Computed properties of Ta4GaInC2 (P-6m2)

Ta4GaInC2 was built from Ta4GaAlC2 (P-6m2; itself a constructed crystal) by replacing Al by In.

r2SCAN: meta-GGA DFT, gave the structure
PBEsol: plane-wave DFT, relaxed for itself

Computing times, on virtual CPUs of a shared AMD EPYC server
Method | k-points | One run
r2SCAN | 13×13×3 | 54 s on 1 CPU
PBEsol | 13×13×3 | 36 s on 1 CPU
r2SCAN+D3(BJ)-ATM+SOC | 13×13×3 | 2.1 min on 1 CPU
HSE06 | 11×11×3 | 44 s on 6 CPUs
One run is the wall time to compute the 8-atom cell from scratch, at fixed geometry with those k-points, plus any analysis of its bands, orbitals and charges, which differs between methods.

The formation energy's elemental references include diamond-cubic C. The resistivity is only the part that phonons cause in a perfect, ordered crystal, by the Boltzmann equation with harmonic phonons and no thermal expansion. In tests, half of 74 compounds measured 1.1 to 2 times r2SCAN's value, or 1.2 to 2.1 times PBEsol's, in part from their defects. A quarter measured more, carbides often several times as much, and a few about a third less than was computed. Spin-orbit coupling is left out, and can matter with Ta: in tests with Ta, W, Re, Ir and Pt, leaving it out put the resistivity 4 to 36% low. The mean over directions is the inverse of the mean conductivity, and is near a polycrystal's value.

The crystal is hexagonal (P-6m2). Its primitive cell in POSCAR format:
Ta4GaInC2
1.0
3.1274 0 0
-1.5637 2.7084 0
0 0 14.0083
C In Ga Ta
2 1 1 4
Direct
0.6667 0.3333 0.2404
0.6667 0.3333 0.7596
0.3333 0.6667 0.5
0 0 0
0 0 0.3271
0 0 0.6729
0.3333 0.6667 0.1529
0.3333 0.6667 0.8471

Method | Formation energy (eV/atom) | Volume per atom (Å³) | Resistivity from phonons at 300 K (mean over directions), in μΩ cm | Bulk modulus (GPa)
r2SCAN | −0.544 | 14.83 | 23.2 | n/a
PBEsol | −0.526 | 14.62 | 20.9 | 201

It has no band gap in r2SCAN, and the states at the Fermi level are mainly Ta d. It has none in HSE06 either.

At 0 K, r2SCAN finds no imaginary vibration in a supercell of 400 atoms.